Relaxed structures from a DFT study of PF3 adsorbed on Al-terminated RuAl(100)

They can include metastable forms and reference structures, such as a clean host or a free molecule. Learned potentials proposed many of the starting structures, and made any amorphous part.

A slab (Al48F3PRu36), relaxed in rev-vdW-DF2 with the first 48 atoms held:
88
Lattice="10.7907 0 0 -4.1503 9.9606 0 0 0 25" pbc="T T F"
Al 0 0 6
Al 4.15 0.83 6
Al 8.3 1.66 6
Al 1.66 2.49 6
Al 5.81 3.32 6
Al -0.83 4.15 6
Al 3.32 4.98 6
Al 7.471 5.81 6
Al 0.83 6.64 6
Al 4.98 7.471 6
Al -1.66 8.3 6
Al 2.49 9.131 6
Ru 2.075 0.415 7.496
Ru 6.225 1.245 7.496
Ru -0.415 2.075 7.496
Ru 3.735 2.905 7.496
Ru 7.886 3.735 7.496
Ru 1.245 4.565 7.496
Ru 5.395 5.395 7.496
Ru -1.245 6.225 7.496
Ru 2.905 7.056 7.496
Ru 7.055 7.886 7.496
Ru 0.415 8.716 7.496
Ru 4.565 9.546 7.496
Al 0 0 8.993
Al 4.15 0.83 8.993
Al 8.3 1.66 8.993
Al 1.66 2.49 8.993
Al 5.81 3.32 8.993
Al -0.83 4.15 8.993
Al 3.32 4.98 8.993
Al 7.471 5.81 8.993
Al 0.83 6.64 8.993
Al 4.98 7.471 8.993
Al -1.66 8.3 8.993
Al 2.49 9.131 8.993
Ru 2.075 0.415 10.489
Ru 6.225 1.245 10.489
Ru -0.415 2.075 10.489
Ru 3.735 2.905 10.489
Ru 7.886 3.735 10.489
Ru 1.245 4.565 10.489
Ru 5.395 5.395 10.489
Ru -1.245 6.225 10.489
Ru 2.905 7.056 10.489
Ru 7.055 7.886 10.489
Ru 0.415 8.716 10.489
Ru 4.565 9.546 10.489
Al 4.167 0.844 11.992
Al 8.289 1.661 11.986
Al 1.672 2.49 11.986
Al 5.794 3.307 11.992
Al -0.834 4.154 11.979
Al 3.318 4.966 11.977
Al 7.467 5.797 11.967
Al 0.833 6.635 11.967
Al 4.978 7.476 11.967
Al -1.657 8.314 11.967
Al 2.492 9.145 11.977
Al -4.146 9.956 11.979
Ru 2.069 0.429 13.536
Ru -0.415 2.075 13.468
Ru 7.892 3.721 13.537
Ru 1.235 4.544 13.531
Ru 5.382 5.391 13.523
Ru -1.245 6.233 13.503
Ru 2.905 7.055 13.511
Ru 7.055 7.877 13.503
Ru 0.428 8.719 13.523
Ru 4.574 9.566 13.531
Ru 6.26 1.255 13.591
Ru 3.701 2.895 13.591
Al 4.144 0.818 14.814
Al 5.817 3.332 14.814
Al 3.292 4.984 14.807
Al 7.472 5.808 14.773
Al 0.829 6.629 14.776
Al 4.981 7.482 14.776
Al -1.661 8.303 14.773
Al 2.518 9.127 14.807
Al -0.847 4.213 14.884
Al 6.657 9.9 14.878
Al 8.421 1.684 14.956
Al 1.539 2.467 14.956
F -0.004 0.034 16.677
F -0.827 4.13 16.677
P -0.412 2.069 16.793
F -0.408 2.061 18.427

A slab (Al48F3PRu36), relaxed in rev-vdW-DF2 with the first 48 atoms held:
88
Lattice="10.7907 0 0 -4.1503 9.9606 0 0 0 25" pbc="T T F"
Al 0 0 6
Al 4.15 0.83 6
Al 8.3 1.66 6
Al 1.66 2.49 6
Al 5.81 3.32 6
Al -0.83 4.15 6
Al 3.32 4.98 6
Al 7.471 5.81 6
Al 0.83 6.64 6
Al 4.98 7.471 6
Al -1.66 8.3 6
Al 2.49 9.131 6
Ru 2.075 0.415 7.496
Ru 6.225 1.245 7.496
Ru -0.415 2.075 7.496
Ru 3.735 2.905 7.496
Ru 7.886 3.735 7.496
Ru 1.245 4.565 7.496
Ru 5.395 5.395 7.496
Ru -1.245 6.225 7.496
Ru 2.905 7.056 7.496
Ru 7.055 7.886 7.496
Ru 0.415 8.716 7.496
Ru 4.565 9.546 7.496
Al 0 0 8.993
Al 4.15 0.83 8.993
Al 8.3 1.66 8.993
Al 1.66 2.49 8.993
Al 5.81 3.32 8.993
Al -0.83 4.15 8.993
Al 3.32 4.98 8.993
Al 7.471 5.81 8.993
Al 0.83 6.64 8.993
Al 4.98 7.471 8.993
Al -1.66 8.3 8.993
Al 2.49 9.131 8.993
Ru 2.075 0.415 10.489
Ru 6.225 1.245 10.489
Ru -0.415 2.075 10.489
Ru 3.735 2.905 10.489
Ru 7.886 3.735 10.489
Ru 1.245 4.565 10.489
Ru 5.395 5.395 10.489
Ru -1.245 6.225 10.489
Ru 2.905 7.056 10.489
Ru 7.055 7.886 10.489
Ru 0.415 8.716 10.489
Ru 4.565 9.546 10.489
Al 1.653 2.495 11.95
Al 3.326 4.974 11.935
Al -4.146 9.95 11.937
Al 4.186 0.82 12.016
Al 8.248 1.662 12.003
Al 5.822 3.277 12.014
Al -0.852 4.156 11.965
Al 7.478 5.801 11.976
Al 0.811 6.683 11.974
Al 5.003 7.46 11.972
Al -1.623 8.303 11.983
Al 2.461 9.164 12.024
Ru 2.919 7.036 13.436
Ru 2.041 0.413 13.471
Ru -0.445 2.071 13.481
Ru 3.731 2.94 13.485
Ru 7.861 3.7 13.546
Ru 1.23 4.574 13.481
Ru 5.401 5.379 13.517
Ru -1.232 6.239 13.526
Ru 7.059 7.877 13.534
Ru 4.587 9.555 13.452
Ru 6.216 1.209 13.726
Ru 0.486 8.793 13.721
Al 1.612 2.515 14.743
Al 10.766 0.007 14.759
Al -0.854 4.143 14.773
Al 3.313 4.992 14.755
Al 7.48 5.78 14.787
Al 0.876 6.623 14.777
Al -1.673 8.314 14.785
Al 3.869 1.005 14.885
Al 5.032 7.422 14.868
Al 8.338 1.637 15.019
Al 5.784 3.346 15.027
Al 2.89 8.845 15.069
P 5.556 0.206 16.078
F 4.139 7.99 16.363
F 8.589 1.595 16.698
F 5.662 3.526 16.71

A slab (Al48F3PRu36), relaxed in rev-vdW-DF2 with the first 48 atoms held:
88
Lattice="10.7907 0 0 -4.1503 9.9606 0 0 0 25" pbc="T T F"
Al 0 0 6
Al 4.15 0.83 6
Al 8.3 1.66 6
Al 1.66 2.49 6
Al 5.81 3.32 6
Al -0.83 4.15 6
Al 3.32 4.98 6
Al 7.471 5.81 6
Al 0.83 6.64 6
Al 4.98 7.471 6
Al -1.66 8.3 6
Al 2.49 9.131 6
Ru 2.075 0.415 7.496
Ru 6.225 1.245 7.496
Ru -0.415 2.075 7.496
Ru 3.735 2.905 7.496
Ru 7.886 3.735 7.496
Ru 1.245 4.565 7.496
Ru 5.395 5.395 7.496
Ru -1.245 6.225 7.496
Ru 2.905 7.056 7.496
Ru 7.055 7.886 7.496
Ru 0.415 8.716 7.496
Ru 4.565 9.546 7.496
Al 0 0 8.993
Al 4.15 0.83 8.993
Al 8.3 1.66 8.993
Al 1.66 2.49 8.993
Al 5.81 3.32 8.993
Al -0.83 4.15 8.993
Al 3.32 4.98 8.993
Al 7.471 5.81 8.993
Al 0.83 6.64 8.993
Al 4.98 7.471 8.993
Al -1.66 8.3 8.993
Al 2.49 9.131 8.993
Ru 2.075 0.415 10.489
Ru 6.225 1.245 10.489
Ru -0.415 2.075 10.489
Ru 3.735 2.905 10.489
Ru 7.886 3.735 10.489
Ru 1.245 4.565 10.489
Ru 5.395 5.395 10.489
Ru -1.245 6.225 10.489
Ru 2.905 7.056 10.489
Ru 7.055 7.886 10.489
Ru 0.415 8.716 10.489
Ru 4.565 9.546 10.489
Al 0 0 11.969
Al 4.154 0.831 11.968
Al 8.302 1.66 11.97
Al 1.654 2.49 11.969
Al 5.809 3.321 11.968
Al -0.83 4.149 11.969
Al 3.321 4.98 11.967
Al 7.472 5.806 11.968
Al 0.83 6.641 11.968
Al 4.979 7.475 11.969
Al -1.66 8.301 11.967
Al 2.49 9.13 11.969
Ru 2.079 0.415 13.527
Ru 6.233 1.247 13.526
Ru -0.426 2.072 13.54
Ru 3.733 2.905 13.53
Ru 7.886 3.726 13.532
Ru 1.247 4.567 13.529
Ru 5.394 5.398 13.529
Ru -1.244 6.228 13.53
Ru 2.904 7.054 13.53
Ru 7.056 7.882 13.529
Ru 0.414 8.714 13.532
Ru 4.564 9.555 13.533
Al 4.158 0.831 14.788
Al 8.292 1.659 14.844
Al 1.654 2.489 14.788
Al 5.813 3.319 14.794
Al -0.83 4.152 14.79
Al 3.322 4.98 14.795
Al 7.472 5.803 14.788
Al 0.83 6.64 14.798
Al 4.978 7.477 14.788
Al -1.661 8.302 14.794
Al 2.493 9.135 14.795
Al -4.147 9.957 14.788
P 8.417 1.675 17.316
F 9.429 0.683 18.034
F 8.865 3.006 18.058
F 7.141 1.357 18.206
